Relaxed structures: Cd(0001) on KTaO3(110) (cubic perovskite structure)

The metal film is strained to fit the substrate, and the learned potential PET-MAD placed it. DFT then relaxed the substrate's upper half and the film's two nearest planes, with the rest of the film rigid.

The interface (48 Cd, 12 K, 36 O and 12 Ta atoms), relaxed in r2SCAN+rVV10:
108
Lattice="-5.6299 0 0 0 -15.9238 0 0 0 30.7292" pbc="T T F"
O -1.664 -13.933 5.5
O -1.664 -9.952 5.5
O -1.664 -5.971 5.5
O -1.664 -1.99 5.5
K -0.127 -11.943 6.348
K -0.127 -7.962 6.348
K -0.127 -3.981 6.348
K -0.127 0 6.348
O -3.111 -11.943 6.815
O -3.111 -7.962 6.815
O -3.111 -3.981 6.815
O -3.111 0 6.815
Ta -2.76 -13.934 6.911
Ta -2.76 -9.953 6.911
Ta -2.76 -5.972 6.911
Ta -2.76 -1.991 6.911
O -4.484 -13.933 8.116
O -4.484 -9.952 8.116
O -4.484 -5.971 8.116
O -4.484 -1.99 8.116
O -1.571 -13.933 8.311
O -1.571 -9.952 8.311
O -1.571 -5.971 8.311
O -1.571 -1.99 8.311
Ta 0 -13.933 9.638
K -2.815 -11.943 9.638
O 0 -11.943 9.638
Ta 0 -9.952 9.638
K -2.815 -7.962 9.638
O 0 -7.962 9.638
Ta 0 -5.971 9.638
K -2.815 -3.981 9.638
O 0 -3.981 9.638
Ta 0 -1.991 9.638
K -2.815 0 9.638
O 0 0 9.638
O -1.572 -13.936 10.974
O -1.56 -9.961 10.993
O -1.558 -5.963 10.996
O -1.573 -1.986 10.973
O -4.468 -13.948 11.166
O -4.488 -9.952 11.183
O -4.49 -5.971 11.185
O -4.471 -1.973 11.168
Ta -2.805 -9.951 12.341
Ta -2.808 -5.971 12.34
Ta -2.767 -13.929 12.367
O -3.102 -11.953 12.41
O -3.077 -7.961 12.433
O -3.102 -3.968 12.406
Ta -2.769 -1.993 12.364
O -3.061 -15.922 12.494
K -0.117 -11.908 12.83
K -0.12 -4.013 12.843
K -0.103 -15.922 12.986
K -0.163 -7.958 13.226
O -1.642 -13.862 13.788
O -1.647 -2.055 13.788
O -1.815 -10.004 13.859
O -1.83 -5.914 13.867
Cd -1.246 -13.264 16.124
Cd -2.586 -10.559 16.087
Cd -2.578 -5.296 16.087
Cd -1.241 -2.595 16.13
Cd -2.644 -15.893 16.558
Cd -4.047 -13.238 16.558
Cd -5.406 -10.614 16.602
Cd -4.006 -7.935 16.568
Cd -5.407 -5.283 16.607
Cd -4.049 -2.653 16.555
Cd -5.466 -15.905 16.663
Cd -1.208 -7.939 16.741
Cd -2.63 -12.482 19.247
Cd -1.24 -9.856 19.232
Cd -2.617 -1.876 19.217
Cd -4.042 -15.135 19.333
Cd -1.231 -15.116 19.329
Cd -5.451 -12.485 19.277
Cd -4.039 -9.826 19.341
Cd -2.635 -7.15 19.327
Cd -4.033 -4.507 19.282
Cd -1.23 -4.513 19.254
Cd -5.447 -1.867 19.327
Cd -5.438 -7.163 19.366
Cd -4.042 -13.303 21.998
Cd -1.227 -13.303 21.998
Cd -5.449 -10.649 21.998
Cd -2.634 -10.649 21.998
Cd -4.042 -7.995 21.998
Cd -1.227 -7.995 21.998
Cd -5.449 -5.341 21.998
Cd -2.634 -5.341 21.998
Cd -4.042 -2.687 21.998
Cd -1.227 -2.687 21.998
Cd -5.449 -0.033 21.998
Cd -2.634 -0.033 21.998
Cd -4.042 -15.073 24.783
Cd -1.227 -15.073 24.783
Cd -5.449 -12.418 24.783
Cd -2.634 -12.418 24.783
Cd -4.042 -9.765 24.783
Cd -1.227 -9.765 24.783
Cd -5.449 -7.111 24.783
Cd -2.634 -7.111 24.783
Cd -4.042 -4.457 24.783
Cd -1.227 -4.457 24.783
Cd -5.449 -1.803 24.783
Cd -2.634 -1.803 24.783

The substrate's slab alone (12 K, 36 O and 12 Ta atoms), relaxed in r2SCAN+rVV10:
60
Lattice="-5.6299 0 0 0 -15.9238 0 0 0 30.7292" pbc="T T F"
O -1.664 -13.933 5.5
O -1.664 -9.952 5.5
O -1.664 -5.971 5.5
O -1.664 -1.99 5.5
K -0.127 -11.943 6.348
K -0.127 -7.962 6.348
K -0.127 -3.981 6.348
K -0.127 0 6.348
O -3.111 -11.943 6.815
O -3.111 -7.962 6.815
O -3.111 -3.981 6.815
O -3.111 0 6.815
Ta -2.76 -13.934 6.911
Ta -2.76 -9.953 6.911
Ta -2.76 -5.972 6.911
Ta -2.76 -1.991 6.911
O -4.484 -13.933 8.116
O -4.484 -9.952 8.116
O -4.484 -5.971 8.116
O -4.484 -1.99 8.116
O -1.571 -13.933 8.311
O -1.571 -9.952 8.311
O -1.571 -5.971 8.311
O -1.571 -1.99 8.311
Ta 0 -13.933 9.638
K -2.815 -11.943 9.638
O 0 -11.943 9.638
Ta 0 -9.952 9.638
K -2.815 -7.962 9.638
O 0 -7.962 9.638
Ta 0 -5.971 9.638
K -2.815 -3.981 9.638
O 0 -3.981 9.638
Ta 0 -1.991 9.638
K -2.815 0 9.638
O 0 0 9.638
O -1.577 -13.932 10.958
O -1.564 -9.963 10.971
O -1.563 -5.96 10.972
O -1.577 -1.989 10.959
O -4.489 -13.938 11.16
O -4.491 -9.953 11.167
O -4.493 -5.97 11.169
O -4.489 -1.984 11.16
Ta -2.777 -5.967 12.35
Ta -2.762 -13.93 12.362
O -3.121 -11.946 12.441
Ta -2.774 -9.95 12.351
O -3.107 -7.96 12.434
O -3.12 -3.973 12.437
Ta -2.763 -1.987 12.361
O -3.111 -15.921 12.468
K -0.129 -15.921 12.942
K -0.137 -11.926 12.879
K -0.139 -3.993 12.885
K -0.147 -7.956 13.14
O -1.661 -13.915 13.766
O -1.729 -9.961 13.803
O -1.74 -5.956 13.808
O -1.663 -2.003 13.767

The substrate's slab alone (12 K, 36 O and 12 Ta atoms), relaxed in r2SCAN+rVV10:
60
Lattice="-5.6299 0 0 0 -15.9238 0 0 0 30.7292" pbc="T T F"
O -1.664 -13.933 5.5
O -1.664 -9.952 5.5
O -1.664 -5.971 5.5
O -1.664 -1.99 5.5
K -0.127 -11.943 6.348
K -0.127 -7.962 6.348
K -0.127 -3.981 6.348
K -0.127 0 6.348
O -3.111 -11.943 6.815
O -3.111 -7.962 6.815
O -3.111 -3.981 6.815
O -3.111 0 6.815
Ta -2.76 -13.934 6.911
Ta -2.76 -9.953 6.911
Ta -2.76 -5.972 6.911
Ta -2.76 -1.991 6.911
O -4.484 -13.933 8.116
O -4.484 -9.952 8.116
O -4.484 -5.971 8.116
O -4.484 -1.99 8.116
O -1.571 -13.933 8.311
O -1.571 -9.952 8.311
O -1.571 -5.971 8.311
O -1.571 -1.99 8.311
Ta 0 -13.933 9.638
K -2.815 -11.943 9.638
O 0 -11.943 9.638
Ta 0 -9.952 9.638
K -2.815 -7.962 9.638
O 0 -7.962 9.638
Ta 0 -5.971 9.638
K -2.815 -3.981 9.638
O 0 -3.981 9.638
Ta 0 -1.991 9.638
K -2.815 0 9.638
O 0 0 9.638
O -1.574 -13.933 10.961
O -1.574 -9.952 10.961
O -1.574 -5.971 10.961
O -1.574 -1.99 10.961
O -4.489 -13.933 11.164
O -4.489 -9.952 11.164
O -4.489 -5.971 11.164
O -4.489 -1.991 11.164
Ta -2.761 -13.933 12.362
Ta -2.761 -9.952 12.362
Ta -2.761 -5.971 12.362
Ta -2.761 -1.99 12.362
O -3.111 -11.943 12.457
O -3.111 -7.962 12.457
O -3.111 -3.981 12.457
O -3.111 0 12.457
K -0.128 -11.942 12.93
K -0.128 -7.961 12.93
K -0.128 -3.981 12.93
K -0.128 0.001 12.93
O -1.669 -13.933 13.775
O -1.669 -9.952 13.775
O -1.669 -5.971 13.775
O -1.669 -1.99 13.775

The strained film alone (48 Cd atoms), relaxed in r2SCAN+rVV10:
48
Lattice="-5.6299 0 0 0 -15.9238 0 0 0 30.7292" pbc="T T F"
Cd -5.284 -15.861 15.984
Cd -2.469 -15.861 15.984
Cd -3.877 -13.207 15.985
Cd -1.062 -13.207 15.985
Cd -5.284 -10.553 15.984
Cd -2.469 -10.553 15.984
Cd -3.877 -7.899 15.984
Cd -1.062 -7.899 15.984
Cd -5.284 -5.245 15.984
Cd -2.469 -5.245 15.984
Cd -3.877 -2.591 15.984
Cd -1.062 -2.591 15.984
Cd -3.878 -15.13 18.773
Cd -1.063 -15.13 18.773
Cd -5.285 -12.476 18.773
Cd -2.47 -12.476 18.773
Cd -3.878 -9.822 18.773
Cd -1.062 -9.822 18.773
Cd -5.285 -7.168 18.773
Cd -2.47 -7.168 18.773
Cd -3.878 -4.514 18.773
Cd -1.062 -4.514 18.773
Cd -5.285 -1.86 18.773
Cd -2.47 -1.86 18.773
Cd -3.876 -13.27 21.462
Cd -1.061 -13.27 21.462
Cd -5.283 -10.616 21.462
Cd -2.468 -10.616 21.462
Cd -3.876 -7.963 21.462
Cd -1.061 -7.963 21.462
Cd -5.283 -5.308 21.462
Cd -2.468 -5.308 21.462
Cd -3.876 -2.655 21.462
Cd -1.061 -2.655 21.462
Cd -5.283 -0.001 21.462
Cd -2.468 -0.001 21.462
Cd -3.876 -15.04 24.248
Cd -1.061 -15.04 24.248
Cd -5.283 -12.386 24.248
Cd -2.468 -12.386 24.248
Cd -3.876 -9.732 24.248
Cd -1.061 -9.732 24.248
Cd -5.283 -7.078 24.248
Cd -2.468 -7.078 24.248
Cd -3.876 -4.424 24.248
Cd -1.061 -4.424 24.248
Cd -5.283 -1.77 24.248
Cd -2.468 -1.77 24.248
